Tetragonal MoIr2Rh4Ga from first principles

This crystal was derived from MoRh6Ga (P4/mmm; itself a constructed crystal) by replacing 33.3% of the Rh by Ir in an ordered pattern.

Method
r2SCAN: meta-GGA DFT (our DFT code), gave the structure
HSE06: hybrid DFT (our DFT code), relaxed for itself
PET-MAD-S 1.6: machine-learned potential, relaxed for itself

Computing times, on virtual CPUs of a shared AMD EPYC server
Method | k-points | One run
r2SCAN (our DFT code) | 7×7×9 | 52 s on 1 CPU
OFR2 (VASP) | 7×7×9 | not given
HSE06 (our DFT code) | 6×6×7 | 53 s on 4 CPUs
PET-MAD-S 1.6 | n/a | 1 s on 1 CPU
One run is the wall time to compute the 8-atom cell from scratch, at fixed geometry with those k-points, plus any analysis of its bands, orbitals and charges, which differs between methods.

HSE06 tends to make a metal's bands too wide and its moments too large, so a GGA is often nearer to measurement. The density of states is a broadened average over interpolated bands, and can be 20% or more from the value at the Fermi level itself.

Structure
The crystal is tetragonal (P4/mmm). Its primitive cell in JSON:
{"lattice_angstrom": [[5.4068, 0.0, 0.0], [0.0, 0.0, -5.4068], [0.0, 3.8368, 0.0]], "species": ["Ga", "Mo", "Ir", "Ir", "Rh", "Rh", "Rh", "Rh"], "fractional": [[0.5, 0.5, 0.0], [0.0, 0.0, 0.0], [0.0, 0.5, 0.0], [0.5, 0.0, 0.0], [0.2465, 0.2465, 0.5], [0.7535, 0.7535, 0.5], [0.7535, 0.2465, 0.5], [0.2465, 0.7535, 0.5]]}

Properties
Property | r2SCAN | HSE06 | PET-MAD-S 1.6
Formation energy (eV/atom) | −0.315 | −0.411 | −0.311
Volume per atom (Å³) | 14.02 | 13.82 | 13.99
Bulk modulus (GPa) | 286 | 300 | 252
Density of states within 0.4 eV of E_F (states/eV per atom) | 0.64 | 0.42 | n/a
Shear modulus (GPa) | 145 | 164 | 127
Debye temperature from elasticity (K) | 439 | 465 | 412

It has no band gap in r2SCAN, and the states at the Fermi level are mainly Rh d and Ir d. It has none in HSE06 either.

Stability
At 0 K, PBEsol in our DFT code finds no imaginary vibration at the zone centre.